Relaxed structures: Pa-3 PtAs2(100) on C2/m Ga2O3(100)

1 cell of PtAs2(100) on 2 of Ga2O3(100), with [001] along [001]; the film is strained by +1.4% and −3.1% in the plane and +0.7% along its normal. The learned potential PET-MAD placed the film on the substrate, for up to three pairs of terminations. DFT then relaxed up to 6 Å on each side of the interface, with the rest of the substrate held and the rest of the film rigid, and the same atoms of each slab alone.

The interface (32 As, 32 Ga, 48 O and 16 Pt atoms), relaxed in r2SCAN+rVV10:
128
Lattice="0 5.807 0 -6.0793 0 0 0 0 60.48" pbc="T T F"
O -4.562 1.219 7.027
O -1.522 1.219 7.027
O -4.56 4.522 7.045
O -1.52 4.522 7.045
Ga -3.042 5.777 7.304
Ga -0.002 5.777 7.304
Ga -4.56 2.866 7.905
Ga -1.52 2.866 7.905
O -3.04 2.854 8.966
O 0 2.854 8.966
O -3.04 5.8 9.195
O 0 5.8 9.195
Ga -4.559 5.769 10.209
Ga -1.52 5.769 10.209
Ga -3.042 2.958 10.915
Ga -0.002 2.958 10.915
O -4.561 1.573 11.12
O -1.521 1.573 11.12
O -4.561 4.153 11.05
O -1.522 4.153 11.05
O -3.04 2.749 12.939
O 0 2.749 12.939
O -3.04 0.141 13.027
O 0 0.141 13.027
Ga -4.559 1.353 13.107
Ga -1.52 1.353 13.107
Ga -3.04 4.341 13.914
Ga 0 4.341 13.914
O -4.559 1.485 15.037
O -1.52 1.485 15.037
O -4.559 4.299 14.953
O -1.52 4.299 14.953
Ga -3.04 1.442 16.076
Ga 0 1.442 16.076
Ga -4.559 4.431 16.883
Ga -1.52 4.431 16.883
O -3.04 5.643 16.963
O 0 5.643 16.963
O -3.04 3.035 17.051
O 0 3.035 17.051
O -4.559 4.206 18.88
O -1.52 4.206 18.88
O -4.559 1.599 18.968
O -1.52 1.599 18.968
Ga -3.04 2.811 19.048
Ga 0 2.811 19.048
Ga -4.559 5.799 19.856
Ga -1.52 5.799 19.856
O -3.04 5.756 20.895
O 0 5.756 20.895
O -3.04 2.943 20.978
O 0 2.943 20.978
Ga -4.559 2.9 22.017
Ga -1.52 2.9 22.017
Ga -3.04 0.081 22.825
Ga 0 0.081 22.825
O -4.559 1.293 22.905
O -1.52 1.293 22.905
O -4.559 4.492 22.993
O -1.52 4.492 22.993
O -6.074 5.675 24.818
O -3.045 5.67 24.808
O -3.044 3.054 24.905
O -0.002 3.057 24.968
Ga -4.559 4.269 24.987
Ga -1.528 4.266 24.963
Ga -3 1.451 25.8
Ga -0.017 1.434 25.852
O -4.53 1.403 26.826
O -1.528 1.374 26.891
O -4.565 4.44 26.928
O -1.55 4.455 26.857
Ga -0.048 4.221 27.84
Ga -3.027 4.557 27.944
O -0.006 2.587 28.63
Ga -4.385 1.703 28.709
O -2.937 2.939 28.81
O -3.091 0.286 28.955
Ga -1.568 1.556 29
O -0.267 5.482 29.202
As -0.203 5.237 31.024
As -4.835 2.194 31.105
Pt -1.041 1.533 31.693
Pt -4.076 4.409 31.765
As -1.757 3.747 32.25
As -3.315 0.843 32.342
As -0.229 0.81 33.989
As -4.729 3.67 34.017
Pt -0.952 4.356 34.646
Pt -3.988 1.433 34.7
As -1.668 2.099 35.389
As -3.264 5.005 35.383
As -4.717 2.09 36.977
As -0.241 4.993 36.978
Pt -0.96 1.437 37.69
Pt -3.998 4.34 37.69
As -3.281 0.783 38.401
As -1.677 3.686 38.402
As -0.241 0.783 39.996
As -4.717 3.686 39.996
Pt -3.999 1.436 40.708
Pt -0.959 4.341 40.709
As -1.677 2.091 41.42
As -3.282 4.993 41.42
As -4.717 2.09 43.015
As -0.241 4.993 43.016
Pt -0.96 1.437 43.728
Pt -3.998 4.34 43.728
As -3.281 0.783 44.439
As -1.677 3.686 44.44
As -0.241 0.783 46.034
As -4.717 3.686 46.034
Pt -3.999 1.436 46.746
Pt -0.959 4.341 46.747
As -1.677 2.091 47.458
As -3.282 4.993 47.458
As -4.733 2.095 49.053
As -0.227 4.997 49.055
Pt -0.952 1.427 49.76
Pt -4.006 4.33 49.761
As -3.275 0.775 50.43
As -1.684 3.676 50.434
As -0.24 0.808 52.158
As -4.721 3.708 52.157
Pt -3.939 1.434 52.643
Pt -1.021 4.342 52.644
As -1.752 2.169 53.467
As -3.212 5.071 53.468

The strained slab of Pa-3 PtAs2(100) alone (32 As and 16 Pt atoms), relaxed in r2SCAN+rVV10:
48
Lattice="0 5.807 0 -6.0793 0 0 0 0 35.84" pbc="T T F"
As -4.832 2.392 6.66
As -0.239 5.296 6.66
Pt -0.965 1.643 7.519
Pt -4.106 4.546 7.519
As -3.348 1.011 7.995
As -1.723 3.914 7.995
As -0.288 0.861 9.685
As -4.783 3.764 9.685
Pt -4.043 1.532 10.373
Pt -1.028 4.436 10.373
As -1.739 2.188 11.082
As -3.332 5.091 11.082
As -4.773 2.191 12.679
As -0.297 5.094 12.68
Pt -1.016 1.537 13.392
Pt -4.054 4.44 13.392
As -3.338 0.884 14.103
As -1.733 3.787 14.105
As -0.298 0.884 15.698
As -4.774 3.787 15.698
Pt -4.055 1.537 16.41
Pt -1.016 4.441 16.412
As -1.733 2.191 17.122
As -3.338 5.094 17.122
As -4.773 2.191 18.717
As -0.297 5.094 18.718
Pt -1.016 1.537 19.43
Pt -4.054 4.44 19.43
As -3.338 0.884 20.141
As -1.733 3.787 20.142
As -0.298 0.884 21.736
As -4.774 3.787 21.736
Pt -4.055 1.537 22.448
Pt -1.016 4.441 22.449
As -1.733 2.191 23.16
As -3.338 5.094 23.16
As -4.789 2.195 24.755
As -0.283 5.097 24.757
Pt -1.008 1.528 25.462
Pt -4.062 4.431 25.463
As -3.331 0.875 26.132
As -1.74 3.777 26.136
As -0.296 0.909 27.86
As -4.777 3.809 27.859
Pt -3.995 1.535 28.346
Pt -1.077 4.442 28.346
As -1.808 2.27 29.169
As -3.268 5.172 29.17
